Relaxed structures: In0.25Ga0.75As/In0.4375Al0.375Ga0.1875P on GaAs(001)

Each layer is strained to the substrate's lattice, and an alloy is one quasirandom cell.

A superlattice of the two layers (Al11As24Ga21In16P24), relaxed in r2SCAN:
96
Lattice="7.9917 0 0 0 7.9917 0 0 0 34.455" pbc="T T T"
Ga 4.053 4.002 0.703
Ga 7.931 4.006 0.657
Ga 4.064 7.983 0.681
In 7.93 7.981 0.657
As 1.983 3.991 1.987
As 2.091 0.006 2.062
As 6.003 4.006 2.21
As 5.912 7.99 2.286
In 2.007 5.974 3.646
In 2.006 2.02 3.656
Ga 5.981 2.018 3.683
Ga 5.982 5.982 3.669
As 4.079 2.01 5.212
As 7.905 2 5.196
As 4.093 5.984 5.184
As 7.894 5.995 5.168
Ga 4.04 4.011 6.599
Ga 7.941 4.012 6.601
Ga 4.043 7.978 6.601
Ga 7.944 7.978 6.599
As 2.007 4.081 7.94
As 1.997 7.906 7.956
As 5.995 0.002 8.084
As 5.978 3.998 8.068
In 2.018 2.007 9.49
Ga 5.981 2.011 9.489
Ga 2.017 5.982 9.469
Ga 5.985 5.985 9.483
As 7.985 5.915 10.867
As 4.015 6.003 10.939
As 4.105 1.986 11.03
As 7.888 2.086 10.961
Ga 4.041 4.014 12.387
Ga 7.933 4.023 12.412
Ga 4.058 7.972 12.431
In 7.94 7.971 12.443
As 2.004 4.003 13.714
As 2.103 7.991 13.843
As 5.965 4.017 13.916
As 5.899 7.985 14.044
In 2.035 2.042 15.403
Ga 5.947 2.039 15.411
In 2.038 5.955 15.414
Ga 5.948 5.964 15.411
As 7.895 2.095 16.874
As 7.884 5.9 16.864
As 4.084 2.013 17
As 4.102 5.98 16.99
Al 4.045 4.005 18.408
Al 7.933 4.007 18.377
Al 4.048 7.983 18.395
In 7.932 7.986 18.401
P 1.99 4.076 19.622
P 2.104 7.908 19.733
P 5.995 3.982 19.792
P 5.873 0.016 19.902
In 2.031 2.03 21.14
Ga 2.032 5.958 21.073
Al 5.966 5.965 21.129
Al 5.959 2.03 21.194
P 0.015 5.99 22.349
P 7.904 1.994 22.523
P 3.986 5.878 22.463
P 4.083 2.105 22.64
Al 4.001 4.054 23.979
In 7.983 4.054 23.978
In 4.003 7.928 23.976
In 7.985 7.924 23.977
P 2.105 4.096 25.394
P 5.882 4.11 25.408
P 1.997 7.89 25.507
P 5.994 7.884 25.521
In 2.032 2.029 26.872
In 5.956 2.033 26.877
Ga 2.031 5.959 26.867
Ga 5.963 5.962 26.87
P 7.984 5.874 28.146
P 4.006 5.992 28.255
P 0.003 2.107 28.353
P 3.988 1.985 28.465
Al 4.004 4.044 29.646
Al 7.981 4.051 29.666
Al 4.007 7.931 29.684
In 7.98 7.926 29.651
P 2.015 4.119 30.943
P 5.973 4.025 30.994
P 2.091 7.869 31.063
P 5.899 7.971 31.116
In 2.038 2.034 32.398
Al 5.961 2.038 32.352
Ga 2.042 5.953 32.441
Al 5.969 5.96 32.391
P 7.871 2.099 33.722
P 7.973 5.895 33.674
P 4.127 2.013 33.846
P 4.036 5.973 33.799
